Relaxed structures: R-3m NaYS2(0001) on R-3m NaHoS2(0001)

2 cells of NaYS2(0001) on 2 of NaHoS2(0001), with [11-20] along [11-20]; the film is strained by −0.7% and −0.7% in the plane and +0.5% along its normal. The learned potential PET-MAD placed the film on the substrate, for up to three pairs of terminations. DFT then relaxed up to 6 Å on each side of the interface, with the rest of the substrate held and the rest of the film rigid, and the same atoms of each slab alone.

The interface (6 Ho, 12 Na, 24 S and 6 Y atoms), relaxed in r2SCAN+rVV10:
48
Lattice="-1.9662 3.4056 0 -5.8987 -3.4056 0 0 0 51.84" pbc="T T F"
Na -3.961 -0.016 6.539
S -1.977 -1.142 7.896
S -5.894 -1.13 7.953
Ho -1.949 1.143 9.422
Ho -3.954 -2.283 9.481
S -3.913 0.013 10.97
S -0.021 -0.011 10.974
Na -5.899 -1.135 12.751
Na -1.966 -1.135 12.751
S -3.932 -2.27 14.521
S -1.966 1.135 14.521
Ho -3.932 0 16.026
Ho 0 0 16.026
S -5.899 -1.135 17.532
S -1.966 -1.135 17.532
Na -3.932 -2.27 19.302
Na -1.966 1.135 19.302
S -3.936 -0.003 21.09
S -1.97 3.402 21.09
Ho -5.904 -1.14 22.596
Ho -3.938 2.266 22.596
S -5.905 1.131 24.102
S -1.972 1.131 24.102
Na -3.942 -0.004 25.886
Na -0.011 -0.001 25.887
S -5.91 -1.141 27.665
S -1.978 -1.141 27.665
Y -3.944 -2.277 29.191
Y -1.978 1.129 29.19
S -3.945 -0.006 30.715
S -0.013 -0.007 30.715
Na -5.912 -1.143 32.493
Na -1.98 -1.143 32.493
S -5.912 1.126 34.261
S -1.98 1.126 34.261
Y -3.945 -0.007 35.789
Y -0.013 -0.007 35.789
S -5.912 -1.142 37.316
S -1.98 -1.142 37.316
Na -3.946 -2.278 39.084
Na -1.98 1.128 39.084
S -3.927 0.004 40.863
S -0.035 -0.019 40.867
Y -5.894 -1.133 42.355
Y -3.966 2.25 42.415
S -3.954 -2.28 43.884
S -1.967 1.136 43.939
Na -5.885 -3.398 45.298

The strained slab of R-3m NaYS2(0001) alone (6 Na, 12 S and 6 Y atoms), relaxed in r2SCAN+rVV10:
24
Lattice="-1.9662 3.4056 0 -5.8987 -3.4056 0 0 0 33.6" pbc="T T F"
Na -2.01 3.376 7.292
S -5.925 -1.154 8.65
S -3.943 2.263 8.708
Y -5.897 1.134 10.172
Y -2.001 1.109 10.237
S -7.861 0.001 11.726
S -3.969 -0.024 11.727
Na -5.914 -1.144 13.502
Na -1.982 -1.144 13.502
S -5.914 1.125 15.27
S -1.982 1.125 15.27
Y -3.947 -0.009 16.798
Y -0.015 -0.009 16.798
S -5.914 -1.144 18.326
S -1.982 -1.144 18.326
Na -3.948 -2.28 20.093
Na -1.982 1.126 20.093
S -3.929 0.002 21.872
S -0.037 -0.021 21.877
Y -5.896 -1.134 23.364
Y -3.969 2.248 23.425
S -3.956 -2.282 24.894
S -1.97 1.134 24.948
Na -5.887 -3.4 26.308
